Relaxed crystal structures

GdNi2O4 (Fd-3m), relaxed in r2SCAN:
{"group": "Fd-3m", "origin": 2, "cell": {"a": 8.68}, "sites": [["Gd", "8a", 0.125, 0.125, 0.125], ["Ni", "16d", 0.5, 0.5, 0.5], ["O", "32e", 0.2681, 0.2681, 0.2681]]}

Sr4Ni2O7 (C2/m), relaxed in r2SCAN:
{"group": "C2/m", "cell": {"a": 13.013, "b": 3.713, "c": 7.703, "beta": 107.26}, "sites": [["Sr", "4i", 0.3568, 0, 0.1691], ["Sr", "4i", 0.3528, 0, 0.6864], ["Ni", "2a", 0, 0, 0], ["Ni", "2c", 0, 0, 0.5], ["O", "2b", 0, 0.5, 0], ["O", "4i", 0.0021, 0, 0.271], ["O", "4i", 0.1574, 0, 0.0775], ["O", "4i", 0.1528, 0, 0.5787]]}

Sr8Ni4O15 (C2/m), relaxed in r2SCAN:
{"group": "C2/m", "cell": {"a": 12.987, "b": 3.737, "c": 15.284, "beta": 107.12}, "sites": [["Sr", "4i", 0.3573, 0, 0.0897], ["Sr", "4i", 0.354, 0, 0.3336], ["Sr", "4i", 0.3526, 0, 0.5922], ["Sr", "4i", 0.3597, 0, 0.8403], ["Ni", "2a", 0, 0, 0], ["Ni", "4i", -0.0003, 0, 0.2494], ["Ni", "2c", 0, 0, 0.5], ["O", "2b", 0, 0.5, 0], ["O", "4i", 0.0011, 0.5, 0.2593], ["O", "4i", -0.0015, 0, 0.1282], ["O", "4i", 0.0014, 0, 0.3841], ["O", "4i", 0.1552, 0, 0.0394], ["O", "4i", 0.1558, 0, 0.2892], ["O", "4i", 0.1523, 0, 0.5387], ["O", "4i", 0.1555, 0, 0.7877]]}

Sr10Ni5O19 (Immm), relaxed in r2SCAN+U:
{"group": "Immm", "cell": {"a": 19.155, "b": 3.78, "c": 12.379}, "sites": [["Sr", "4i", 0, 0, 0.3591], ["Sr", "8m", 0.2019, 0, 0.3602], ["Sr", "8m", 0.3965, 0, 0.3528], ["Ni", "2a", 0, 0, 0], ["Ni", "4e", 0.1986, 0, 0], ["Ni", "4e", 0.3996, 0, 0], ["O", "4e", 0.0931, 0, 0], ["O", "4e", 0.2969, 0, 0], ["O", "2b", 0.5, 0, 0], ["O", "4f", 0.1953, 0.5, 0], ["O", "4f", 0.399, 0.5, 0], ["O", "4i", 0, 0, 0.1531], ["O", "8m", 0.1985, 0, 0.1569], ["O", "8m", 0.3993, 0, 0.1552]]}

Ba4Ni2O7 (C2/m), relaxed in r2SCAN:
{"group": "C2/m", "cell": {"a": 13.625, "b": 3.909, "c": 8.069, "beta": 107.24}, "sites": [["Ba", "4i", 0.3569, 0, 0.172], ["Ba", "4i", 0.3538, 0, 0.6838], ["Ni", "2a", 0, 0, 0], ["Ni", "2c", 0, 0, 0.5], ["O", "2b", 0, 0.5, 0], ["O", "4i", 0.0015, 0, 0.2781], ["O", "4i", 0.1487, 0, 0.0735], ["O", "4i", 0.1459, 0, 0.5745]]}

Ba6Ni3O11 (Immm), relaxed in r2SCAN:
{"group": "Immm", "cell": {"a": 11.99, "b": 3.92, "c": 13.045}, "sites": [["Ba", "4i", 0, 0, 0.3586], ["Ba", "8m", 0.3301, 0, 0.3549], ["Ni", "2a", 0, 0, 0], ["Ni", "4e", 0.336, 0, 0], ["O", "4e", 0.1499, 0, 0], ["O", "2b", 0.5, 0, 0], ["O", "4f", 0.3263, 0.5, 0], ["O", "4i", 0, 0, 0.1444], ["O", "8m", 0.3327, 0, 0.1472]]}

Sr8Ni4O15 (C2/m), relaxed in r2SCAN:
{"group": "C2/m", "cell": {"a": 12.987, "b": 3.755, "c": 15.194, "beta": 107.01}, "sites": [["Sr", "4i", 0.359, 0, 0.9647], ["Sr", "4i", 0.3559, 0, 0.2137], ["Sr", "4i", 0.3471, 0, 0.4612], ["Sr", "4i", 0.3621, 0, 0.7157], ["Ni", "4i", -0.0011, 0, 0.1247], ["Ni", "4i", -0.0027, 0, 0.3738], ["O", "2a", 0, 0, 0], ["O", "4i", -0.0033, 0, 0.25], ["O", "4i", -0.0005, 0.5, 0.1276], ["O", "4i", -0.0012, 0.5, 0.3943], ["O", "4i", 0.155, 0, 0.1664], ["O", "4i", 0.1495, 0, 0.4194], ["O", "4i", 0.1553, 0, 0.6555], ["O", "4i", 0.1558, 0, 0.9133]]}

Ba6Ni3O10 (Immm), relaxed in r2SCAN:
{"group": "Immm", "cell": {"a": 11.95, "b": 3.91, "c": 13.043}, "sites": [["Ba", "4i", 0, 0, 0.3502], ["Ba", "8m", 0.3346, 0, 0.3581], ["Ni", "2a", 0, 0, 0], ["Ni", "4e", 0.3422, 0, 0], ["O", "4e", 0.1906, 0, 0], ["O", "2b", 0.5, 0, 0], ["O", "2d", 0, 0.5, 0], ["O", "4i", 0, 0, 0.1495], ["O", "8m", 0.3397, 0, 0.1454]]}

Ba4Ni2O7 (C2/m), relaxed in r2SCAN:
{"group": "C2/m", "cell": {"a": 13.614, "b": 3.867, "c": 16.54, "beta": 107.72}, "sites": [["Ba", "4i", 0.3592, 0, 0.9661], ["Ba", "4i", 0.3576, 0, 0.2078], ["Ba", "4i", 0.349, 0, 0.4598], ["Ba", "4i", 0.3582, 0, 0.7219], ["Ni", "4i", 0.0009, 0, 0.119], ["Ni", "4i", 0.0014, 0, 0.3834], ["O", "2a", 0, 0, 0], ["O", "2c", 0, 0, 0.5], ["O", "4i", 0.0021, 0, 0.2761], ["O", "4i", 0.0013, 0.5, 0.1324], ["O", "4i", 0.1498, 0, 0.1637], ["O", "4i", 0.1449, 0, 0.4193], ["O", "4i", 0.1413, 0, 0.6536], ["O", "4i", 0.1463, 0, 0.9101]]}

Ba6Ni3O10 (Imm2), relaxed in r2SCAN:
{"group": "Imm2", "cell": {"a": 13.044, "b": 3.91, "c": 11.957}, "sites": [["Ba", "4c", 0.3503, 0, 0], ["Ba", "4c", 0.3584, 0, 0.3352], ["Ba", "4c", 0.3577, 0, 0.6657], ["Ni", "2a", 0, 0, 0.0038], ["Ni", "2a", 0, 0, 0.3418], ["Ni", "2a", 0, 0, 0.6573], ["O", "2a", 0, 0, 0.1896], ["O", "2a", 0, 0, 0.4999], ["O", "2a", 0, 0, 0.808], ["O", "2b", 0, 0.5, -0.0005], ["O", "4c", 0.1498, 0, 0.0011], ["O", "4c", 0.1451, 0, 0.3395], ["O", "4c", 0.1455, 0, 0.6602]]}

Sr10Ni5O19 (C2/m), relaxed in r2SCAN:
{"group": "C2/m", "cell": {"a": 12.978, "b": 3.744, "c": 19.098, "beta": 107.12}, "sites": [["Sr", "4i", 0.3526, 0, 0.0737], ["Sr", "4i", 0.3603, 0, 0.272], ["Sr", "4i", 0.3578, 0, 0.4715], ["Sr", "4i", 0.3569, 0, 0.6719], ["Sr", "4i", 0.3536, 0, 0.8669], ["Ni", "2a", 0, 0, 0], ["Ni", "4i", 0.0007, 0, 0.2001], ["Ni", "4i", 0.0005, 0, 0.4006], ["O", "4i", -0.0012, 0, 0.0928], ["O", "4i", 0.0018, 0, 0.2965], ["O", "2c", 0, 0, 0.5], ["O", "4i", -0.001, 0.5, 0.1922], ["O", "4i", 0.0007, 0.5, 0.3981], ["O", "4i", 0.1523, 0, 0.0309], ["O", "4i", 0.1557, 0, 0.2297], ["O", "4i", 0.1554, 0, 0.431], ["O", "4i", 0.1548, 0, 0.6317], ["O", "4i", 0.1555, 0, 0.8317]]}

Ba10Ni5O17 (Immm), relaxed in r2SCAN:
{"group": "Immm", "cell": {"a": 20.065, "b": 3.908, "c": 13.032}, "sites": [["Ba", "4i", 0, 0, 0.3485], ["Ba", "8m", 0.2013, 0, 0.3585], ["Ba", "8m", 0.396, 0, 0.3554], ["Ni", "2a", 0, 0, 0], ["Ni", "4e", 0.1993, 0, 0], ["Ni", "4e", 0.4058, 0, 0], ["O", "4e", 0.0895, 0, 0], ["O", "4e", 0.3156, 0, 0], ["O", "2b", 0.5, 0, 0], ["O", "4f", 0.2009, 0.5, 0], ["O", "4i", 0, 0, 0.146], ["O", "8m", 0.2006, 0, 0.1496], ["O", "8m", 0.4044, 0, 0.1449]]}

Ba10Ni5O17 (C2/m), relaxed in r2SCAN:
{"group": "C2/m", "cell": {"a": 17.81, "b": 3.9, "c": 20.282, "beta": 133.07}, "sites": [["Ba", "4i", 0.6447, 0, 0.1882], ["Ba", "4i", 0.6406, 0, 0.3802], ["Ba", "4i", 0.6456, 0, 0.5875], ["Ba", "4i", 0.6425, 0, 0.7909], ["Ba", "4i", 0.6437, 0, 0.9837], ["Ni", "2a", 0, 0, 0], ["Ni", "4i", 0.0013, 0, 0.1986], ["Ni", "4i", 0.0003, 0, 0.4026], ["O", "4i", 0.0014, 0, 0.0894], ["O", "4i", 0.0006, 0, 0.3115], ["O", "2c", 0, 0, 0.5], ["O", "4i", 0.0024, 0.5, 0.2005], ["O", "4i", 0.1466, 0, 0.0876], ["O", "4i", 0.1546, 0, 0.292], ["O", "4i", 0.1403, 0, 0.4867], ["O", "4i", 0.1393, 0, 0.6811], ["O", "4i", 0.1496, 0, 0.8905]]}
